Relaxed structures from a DFT study of these cases:
- the reaction Sc* + 3 F* + HCOOH(g) → Sc vacancy + ScF2(HCOO)(g) + HF(g) at a top Sc atom (originally bonded to 5 F) on ScF3(100) at its fivefold site
- the etch reaction ScF3(s) + HCOOH(g) → ScF2(HCOO)(g) + HF(g) of bulk ScF3 (Pm-3m)
- a top Sc atom (originally bonded to 5 F) carrying 1 HCOO (the surface has 1 F fewer) on ScF3(100) at its fivefold site
- the reaction Sc* + 3 F* → Sc vacancy + ScF3(g) at a top Sc atom (originally bonded to 5 F) on ScF3(100) at its fivefold site
- the reaction Sc* + F* + HCOOH(g) → Sc(HCOO)* + HF(g) at a top Sc atom (originally bonded to 5 F) on ScF3(100) at its fivefold site
- the reaction Sc(HCOO)* + 2 F* → Sc vacancy + ScF2(HCOO)(g) at a top Sc atom (originally bonded to 5 F) on ScF3(100) at its fivefold site

They can include metastable forms and reference structures, such as a clean host or a free molecule. Learned potentials proposed many of the starting structures, and made any amorphous part.

A molecule (1 C, 2 F, 1 H, 2 O and 1 Sc atoms), relaxed in r2SCAN+rVV10:
7
pbc="F F F"
Sc 0.682 0.834 -0.179
F 1.268 1.905 1.191
F 1.295 1.228 -1.863
O 0.417 -1.215 0.273
C -0.835 -1.021 0.219
O -1.307 0.128 -0.039
H -1.52 -1.859 0.398

A molecule (3 F and 1 Sc atoms), relaxed in r2SCAN+rVV10:
4
pbc="F F F"
Sc 0.001 -0.001 0
F 0.079 -0.776 -1.67
F -1.22 -0.605 1.24
F 1.14 1.382 0.43

A slab (87 F and 29 Sc atoms), relaxed in r2SCAN+rVV10 with the first 35 atoms held:
116
Lattice="12.7155 0 0 0 12.7155 0 0 0 32.5" pbc="T T F"
F 8.837 1.39 6.002
F 1.21 3.934 6.002
F 6.298 6.477 6
F 11.379 9.02 6.001
F 3.749 11.561 6.002
Sc 8.912 1.263 7.825
Sc 1.282 3.806 7.824
Sc 6.368 6.349 7.822
Sc 11.455 8.892 7.823
Sc 3.825 11.435 7.824
F 10.866 0.598 7.906
F 0.639 1.844 7.917
F 3.237 3.141 7.907
F 5.725 4.387 7.915
F 8.323 5.684 7.906
F 10.812 6.931 7.918
F 0.694 8.227 7.903
F 3.183 9.474 7.919
F 5.78 10.771 7.904
F 8.268 12.017 7.918
F 4.487 0.663 8.087
F 6.963 1.904 8.101
F 9.573 3.205 8.089
F 12.049 4.447 8.099
F 1.943 5.748 8.091
F 4.419 6.989 8.096
F 7.029 8.292 8.088
F 9.506 9.533 8.1
F 12.117 10.835 8.087
F 1.877 12.076 8.102
Sc 0.005 0.001 8.293
Sc 5.091 2.544 8.293
Sc 10.177 5.087 8.293
Sc 2.548 7.63 8.292
Sc 7.634 10.173 8.293
F 8.899 1.096 10.004
F 1.263 3.684 9.973
F 6.412 6.188 9.967
F 11.513 8.727 9.968
F 3.863 11.31 9.993
F 0.013 0.137 10.213
F 5.109 2.689 10.21
F 10.125 5.373 10.191
F 2.479 7.834 10.194
F 7.591 10.373 10.205
F 9.523 3.214 11.663
F 4.487 0.615 11.932
Sc 1.262 3.812 11.943
F 1.908 5.736 11.889
Sc 6.346 6.353 11.914
F 7.021 8.259 11.888
Sc 11.457 8.869 11.919
F 9.562 9.547 11.926
F 12.127 10.786 11.925
Sc 8.911 1.291 11.978
F 3.163 3.167 12.03
F 12.051 4.446 12.043
F 4.436 6.983 11.952
Sc 3.848 11.423 11.95
F 10.811 0.6 12.146
F 6.982 1.917 12.17
Sc 10.149 5.055 12.204
F 8.232 5.699 12.212
Sc 2.54 7.616 12.24
F 0.627 8.232 12.171
F 3.184 9.54 12.225
Sc 7.671 10.155 12.247
F 5.752 10.763 12.191
F 1.938 12.083 12.151
F 0.619 1.901 12.26
Sc 5.054 2.527 12.274
F 5.721 4.449 12.305
F 10.783 6.979 12.309
Sc 0.002 12.695 12.257
F 8.267 12.095 12.351
F 9.118 1.889 13.915
F 1.356 4.094 13.953
F 6.238 6.617 13.965
F 11.44 9.096 13.969
F 4 11.542 14.034
F 9.922 4.529 14.107
F 4.703 2.332 14.192
F 2.572 7.554 14.192
F 7.823 9.742 14.171
F 12.66 12.426 14.233
Sc 8.825 3.301 15.339
F 1.223 1.768 15.36
F 7.04 2.439 15.506
F 9.889 10.631 15.705
F 5.215 4.5 15.828
F 7.834 5.046 15.848
Sc 6.186 6.207 15.844
Sc 1.523 3.74 15.899
Sc 11.457 9.339 15.882
Sc 4.326 11.27 15.914
F 0.44 8.256 16.037
F 3.352 9.547 16.043
F 6.132 10.488 16.078
Sc 0.654 0.028 16.15
F 2.109 5.658 16.182
Sc 8.156 9.624 16.249
F 4.965 0.404 16.304
Sc 5.154 2.469 16.292
F 4.482 7.083 16.311
Sc 2.464 7.654 16.318
F 7.208 7.822 16.407
F 12.541 10.887 16.443
F 2.509 12.059 16.434
F 9.88 8.318 16.462
F 9.853 2.737 16.709
F 3.199 2.918 16.653
F 12.629 3.921 16.726
F 12.668 0.736 17.661
F 8.186 10.28 17.945
F 5.783 2.737 17.992
F 2.329 7.891 18.126

A slab (87 F and 29 Sc atoms), relaxed in r2SCAN+rVV10 with the first 35 atoms held:
116
Lattice="12.7155 0 0 0 12.7155 0 0 0 32.5" pbc="T T F"
F 8.837 1.39 6.002
F 1.21 3.934 6.002
F 6.298 6.477 6
F 11.379 9.02 6.001
F 3.749 11.561 6.002
Sc 8.912 1.263 7.825
Sc 1.282 3.806 7.824
Sc 6.368 6.349 7.822
Sc 11.455 8.892 7.823
Sc 3.825 11.435 7.824
F 10.866 0.598 7.906
F 0.639 1.844 7.917
F 3.237 3.141 7.907
F 5.725 4.387 7.915
F 8.323 5.684 7.906
F 10.812 6.931 7.918
F 0.694 8.227 7.903
F 3.183 9.474 7.919
F 5.78 10.771 7.904
F 8.268 12.017 7.918
F 4.487 0.663 8.087
F 6.963 1.904 8.101
F 9.573 3.205 8.089
F 12.049 4.447 8.099
F 1.943 5.748 8.091
F 4.419 6.989 8.096
F 7.029 8.292 8.088
F 9.506 9.533 8.1
F 12.117 10.835 8.087
F 1.877 12.076 8.102
Sc 0.005 0.001 8.293
Sc 5.091 2.544 8.293
Sc 10.177 5.087 8.293
Sc 2.548 7.63 8.292
Sc 7.634 10.173 8.293
F 8.969 1.15 9.952
F 1.354 3.68 9.998
F 6.447 6.264 9.985
F 11.521 8.775 9.988
F 3.869 11.336 9.995
F 0.036 0.214 10.204
F 4.865 2.684 10.198
F 10.127 5.3 10.196
F 2.472 7.749 10.211
F 7.534 10.221 10.21
F 6.963 2.001 11.821
F 9.672 3.193 11.836
F 12.215 10.8 11.823
Sc 1.286 3.796 11.945
Sc 6.383 6.353 11.948
Sc 3.825 11.425 11.945
Sc 8.896 1.299 12.011
F 12.129 4.549 12.009
F 2.032 5.67 12.037
F 4.499 7.082 11.957
Sc 11.485 8.896 11.955
F 4.511 0.605 12.058
F 7.089 8.244 12.103
F 9.583 9.6 12.059
F 1.941 12.141 12.119
F 8.186 12.081 12.105
F 10.808 0.535 12.153
Sc 5.107 2.538 12.218
F 5.633 4.479 12.162
Sc 10.183 5.072 12.218
F 8.246 5.619 12.192
F 10.725 7.032 12.184
F 0.638 8.14 12.221
F 3.112 9.555 12.213
Sc 7.663 10.184 12.239
F 5.699 10.718 12.228
Sc 12.7 12.703 12.225
F 0.589 1.925 12.268
F 3.146 3.095 12.319
Sc 2.578 7.603 12.266
F 8.749 1.479 13.869
F 11.646 9.373 13.949
F 1.115 3.981 14.043
F 6.275 6.395 14.008
F 3.796 11.511 14.049
F 5.231 2.428 14.214
F 10.144 4.714 14.202
F 2.774 7.467 14.223
F 7.721 10.173 14.248
F 12.686 12.594 14.253
F 11.429 6.976 14.78
F 8.648 6.84 14.997
Sc 11.69 8.732 15.814
Sc 1.05 3.89 15.937
Sc 10.191 5.828 15.876
Sc 6.799 6.26 15.879
Sc 4.038 11.398 15.934
F 5.949 4.41 15.987
F 9.768 9.43 15.983
F 4.565 0.609 16.146
F 0.653 1.926 16.078
Sc 4.91 2.663 16.217
F 4.834 6.859 16.231
F 0.868 8.193 16.151
F 3.396 9.532 16.151
Sc 7.828 9.911 16.242
F 5.868 10.704 16.158
F 2.993 3.217 16.253
F 11.924 4.612 16.319
F 1.93 5.628 16.286
Sc 2.85 7.519 16.341
F 12.36 10.628 16.267
Sc 0.255 12.56 16.25
F 2.186 12.048 16.51
F 7.142 8.096 16.727
F 8.436 5.32 16.82
F 10.832 7.306 17.097
F 8.178 11.07 17.6
F 11.978 0.263 17.716
F 5.498 2.478 17.934
F 2.841 7.584 18.173

A slab (87 F and 29 Sc atoms), relaxed in r2SCAN+rVV10 with the first 35 atoms held:
116
Lattice="12.7155 0 0 0 12.7155 0 0 0 32.5" pbc="T T F"
F 8.837 1.39 6.002
F 1.21 3.934 6.002
F 6.298 6.477 6
F 11.379 9.02 6.001
F 3.749 11.561 6.002
Sc 8.912 1.263 7.825
Sc 1.282 3.806 7.824
Sc 6.368 6.349 7.822
Sc 11.455 8.892 7.823
Sc 3.825 11.435 7.824
F 10.866 0.598 7.906
F 0.639 1.844 7.917
F 3.237 3.141 7.907
F 5.725 4.387 7.915
F 8.323 5.684 7.906
F 10.812 6.931 7.918
F 0.694 8.227 7.903
F 3.183 9.474 7.919
F 5.78 10.771 7.904
F 8.268 12.017 7.918
F 4.487 0.663 8.087
F 6.963 1.904 8.101
F 9.573 3.205 8.089
F 12.049 4.447 8.099
F 1.943 5.748 8.091
F 4.419 6.989 8.096
F 7.029 8.292 8.088
F 9.506 9.533 8.1
F 12.117 10.835 8.087
F 1.877 12.076 8.102
Sc 0.005 0.001 8.293
Sc 5.091 2.544 8.293
Sc 10.177 5.087 8.293
Sc 2.548 7.63 8.292
Sc 7.634 10.173 8.293
F 8.819 1.216 9.99
F 1.319 3.682 9.967
F 6.45 6.242 9.996
F 11.47 8.795 9.994
F 3.799 11.344 9.976
F 0.195 0.164 10.188
F 5.095 2.633 10.217
F 10.086 5.239 10.212
F 2.492 7.77 10.195
F 7.609 10.239 10.218
F 10.821 0.579 11.713
Sc 1.273 3.817 11.918
F 4.478 7.035 11.947
F 12.162 10.815 11.907
Sc 3.796 11.427 11.933
F 4.502 0.598 11.953
Sc 8.933 1.262 11.963
F 9.572 3.187 12.027
F 12.089 4.504 11.967
F 1.986 5.7 11.968
Sc 6.359 6.326 11.956
Sc 11.464 8.912 11.972
F 3.152 3.114 12.127
F 0.628 8.169 12.142
F 7.047 8.228 12.138
F 9.544 9.586 12.134
F 5.692 10.737 12.072
Sc 12.689 0.012 12.199
F 5.683 4.422 12.191
F 10.757 7.034 12.246
Sc 2.558 7.617 12.244
F 3.109 9.555 12.159
F 1.911 12.144 12.228
F 8.224 12.091 12.213
F 0.565 1.95 12.262
F 7.023 1.927 12.266
Sc 5.08 2.5 12.27
Sc 10.181 5.099 12.282
F 8.246 5.676 12.261
Sc 7.62 10.172 12.274
F 9.528 1.218 13.92
F 1.194 4.045 13.976
F 6.163 6.291 14.032
F 11.618 9.135 13.984
F 3.898 11.467 13.998
F 12.121 0.128 14.093
F 4.796 2.302 14.213
F 10.342 4.989 14.233
F 2.76 7.551 14.181
F 7.419 10.167 14.254
Sc 10.93 1.232 15.365
F 9.43 9.029 15.547
F 12.709 2.201 15.733
F 5.532 0.211 15.78
Sc 1.083 3.91 15.898
F 8.043 5.171 15.906
Sc 6.165 5.835 15.91
F 0.604 7.984 15.876
Sc 11.408 8.641 15.909
Sc 4.185 11.397 15.901
F 10.065 2.909 16.012
F 5.401 4.027 16.12
F 3.097 9.711 16.089
F 1.982 5.642 16.19
Sc 7.622 9.504 16.207
Sc 4.559 1.98 16.274
F 4.471 6.806 16.265
Sc 2.559 7.657 16.303
F 5.715 10.238 16.346
F 2.742 2.931 16.351
Sc 10.05 4.907 16.396
F 10.645 6.85 16.356
F 3.212 0.293 16.486
F 7.025 7.607 16.468
F 10.414 12.662 16.528
F 12.119 4.647 16.563
F 11.693 9.94 17.146
F 8.148 10.308 17.74
F 5.171 1.989 17.984
F 2.509 7.771 18.124
F 9.634 4.832 18.172

A slab (87 F and 29 Sc atoms), relaxed in r2SCAN+rVV10 with the first 35 atoms held:
116
Lattice="12.7155 0 0 0 12.7155 0 0 0 32.5" pbc="T T F"
F 8.837 1.39 6.002
F 1.21 3.934 6.002
F 6.298 6.477 6
F 11.379 9.02 6.001
F 3.749 11.561 6.002
Sc 8.912 1.263 7.825
Sc 1.282 3.806 7.824
Sc 6.368 6.349 7.822
Sc 11.455 8.892 7.823
Sc 3.825 11.435 7.824
F 10.866 0.598 7.906
F 0.639 1.844 7.917
F 3.237 3.141 7.907
F 5.725 4.387 7.915
F 8.323 5.684 7.906
F 10.812 6.931 7.918
F 0.694 8.227 7.903
F 3.183 9.474 7.919
F 5.78 10.771 7.904
F 8.268 12.017 7.918
F 4.487 0.663 8.087
F 6.963 1.904 8.101
F 9.573 3.205 8.089
F 12.049 4.447 8.099
F 1.943 5.748 8.091
F 4.419 6.989 8.096
F 7.029 8.292 8.088
F 9.506 9.533 8.1
F 12.117 10.835 8.087
F 1.877 12.076 8.102
Sc 0.005 0.001 8.293
Sc 5.091 2.544 8.293
Sc 10.177 5.087 8.293
Sc 2.548 7.63 8.292
Sc 7.634 10.173 8.293
F 8.827 1.206 9.968
F 1.34 3.65 9.975
F 6.468 6.254 9.984
F 11.478 8.782 9.999
F 3.82 11.359 10.004
F 0.172 0.16 10.185
F 5.064 2.638 10.218
F 10.1 5.256 10.21
F 2.464 7.763 10.194
F 7.579 10.27 10.218
F 10.829 0.611 11.7
Sc 8.942 1.274 11.934
Sc 1.277 3.798 11.924
F 1.944 5.687 11.931
Sc 6.367 6.355 11.938
F 4.47 7.009 11.909
F 12.121 10.815 11.917
F 4.47 0.626 12.05
F 9.544 3.204 11.975
F 12.085 4.464 11.982
Sc 11.46 8.904 11.978
Sc 3.786 11.426 11.978
F 7.021 8.268 12.11
F 9.53 9.562 12.1
Sc 12.679 0.003 12.196
F 7.027 1.917 12.192
F 3.176 3.14 12.215
F 5.718 4.448 12.176
Sc 2.555 7.594 12.244
F 0.637 8.206 12.181
F 3.155 9.518 12.181
F 5.699 10.789 12.151
F 1.88 12.11 12.167
F 8.256 12.102 12.196
F 0.599 1.922 12.257
Sc 5.104 2.524 12.261
Sc 10.182 5.094 12.276
F 8.258 5.715 12.253
F 10.788 7.015 12.264
Sc 7.623 10.196 12.272
F 9.511 1.263 13.903
F 1.177 3.953 14.001
F 6.196 6.425 14.019
F 11.536 9.135 13.996
F 3.71 11.462 14.019
F 12.083 0.134 14.084
F 5.1 2.467 14.243
F 10.292 4.923 14.225
F 2.733 7.292 14.153
F 7.516 10.24 14.261
Sc 10.868 1.168 15.377
F 12.668 2.091 15.824
F 0.523 7.746 15.756
F 9.455 9.184 15.79
F 4.812 0.381 15.92
Sc 1.067 3.767 15.913
Sc 6.229 6.091 15.913
Sc 11.413 8.616 15.921
F 3.066 9.402 15.916
F 10.045 2.862 16.046
F 8.048 5.282 15.969
Sc 3.878 11.244 15.971
F 5.382 4.306 16.106
F 2.079 5.418 16.243
Sc 4.729 2.34 16.268
F 2.76 2.74 16.348
F 10.585 6.833 16.309
F 4.482 6.896 16.326
Sc 2.472 7.478 16.277
Sc 7.61 9.762 16.268
F 5.663 10.378 16.3
Sc 10.052 4.882 16.389
F 10.224 12.515 16.38
F 12.129 4.621 16.48
F 7.047 7.833 16.498
F 2.574 12.037 16.988
F 11.933 9.849 17.149
F 8.015 10.673 17.778
F 5.538 2.248 17.891
F 2.3 7.618 18.091
F 9.724 4.802 18.182

A slab (87 F and 29 Sc atoms), relaxed in r2SCAN+rVV10 with the first 35 atoms held:
116
Lattice="12.7155 0 0 0 12.7155 0 0 0 32.5" pbc="T T F"
F 8.837 1.39 6.002
F 1.21 3.934 6.002
F 6.298 6.477 6
F 11.379 9.02 6.001
F 3.749 11.561 6.002
Sc 8.912 1.263 7.825
Sc 1.282 3.806 7.824
Sc 6.368 6.349 7.822
Sc 11.455 8.892 7.823
Sc 3.825 11.435 7.824
F 10.866 0.598 7.906
F 0.639 1.844 7.917
F 3.237 3.141 7.907
F 5.725 4.387 7.915
F 8.323 5.684 7.906
F 10.812 6.931 7.918
F 0.694 8.227 7.903
F 3.183 9.474 7.919
F 5.78 10.771 7.904
F 8.268 12.017 7.918
F 4.487 0.663 8.087
F 6.963 1.904 8.101
F 9.573 3.205 8.089
F 12.049 4.447 8.099
F 1.943 5.748 8.091
F 4.419 6.989 8.096
F 7.029 8.292 8.088
F 9.506 9.533 8.1
F 12.117 10.835 8.087
F 1.877 12.076 8.102
Sc 0.005 0.001 8.293
Sc 5.091 2.544 8.293
Sc 10.177 5.087 8.293
Sc 2.548 7.63 8.292
Sc 7.634 10.173 8.293
F 8.98 1.091 9.96
F 1.325 3.699 9.99
F 6.46 6.251 9.976
F 11.51 8.785 9.977
F 3.887 11.369 9.984
F 12.589 0.24 10.199
F 5.111 2.597 10.219
F 9.989 5.156 10.197
F 2.459 7.735 10.198
F 7.606 10.383 10.214
F 12.044 4.497 11.773
F 12.135 10.838 11.773
Sc 8.902 1.257 11.852
Sc 6.381 6.346 11.95
F 4.495 7.049 11.912
Sc 3.823 11.433 11.944
Sc 1.244 3.813 11.974
F 7.08 8.27 12.003
Sc 11.488 8.904 11.955
F 9.572 9.611 12.037
F 1.91 12.128 12.042
F 4.511 0.614 12.078
F 7.05 1.923 12.104
F 3.147 3.085 12.101
F 9.571 3.109 12.058
F 1.996 5.685 12.06
F 10.729 7.021 12.115
F 3.145 9.555 12.117
F 0.58 1.899 12.221
F 5.673 4.456 12.162
Sc 10.189 5.087 12.238
F 8.252 5.615 12.184
F 0.645 8.183 12.19
F 5.731 10.773 12.187
Sc 12.701 12.703 12.227
F 10.738 0.601 12.327
Sc 5.07 2.547 12.303
Sc 2.584 7.606 12.258
Sc 7.659 10.167 12.253
F 8.245 12.14 12.334
F 0.731 4.037 13.93
F 11.642 9.396 13.917
F 6.323 6.458 13.978
F 3.762 11.467 14.019
F 5.372 2.397 14.237
F 10.199 4.67 14.181
F 2.84 7.59 14.18
F 7.693 10.121 14.237
F 12.677 12.508 14.21
F 11.421 6.995 14.736
F 3.036 3.439 14.786
F 8.704 6.762 14.985
Sc 1.332 3.835 15.828
Sc 11.703 8.738 15.802
F 0.79 1.841 15.874
F 5.838 4.486 15.919
Sc 10.321 5.766 15.899
Sc 6.85 6.219 15.867
F 9.754 9.428 15.939
Sc 4.025 11.452 15.93
F 4.276 0.708 15.995
Sc 4.555 2.814 16.142
F 2.045 5.688 16.1
F 0.891 8.233 16.081
F 3.46 9.563 16.137
F 5.896 10.81 16.135
F 4.896 6.939 16.198
Sc 0.277 12.58 16.218
F 12.046 4.628 16.262
Sc 2.902 7.546 16.315
Sc 7.817 9.884 16.263
F 12.324 10.642 16.252
F 2.152 11.943 16.564
F 7.204 8.057 16.737
F 8.515 5.245 16.782
F 10.884 7.31 17.079
F 2.785 3.243 17.155
F 11.838 0.373 17.526
F 5.523 2.429 17.65
F 8.202 11.018 17.627
F 2.836 7.617 18.143
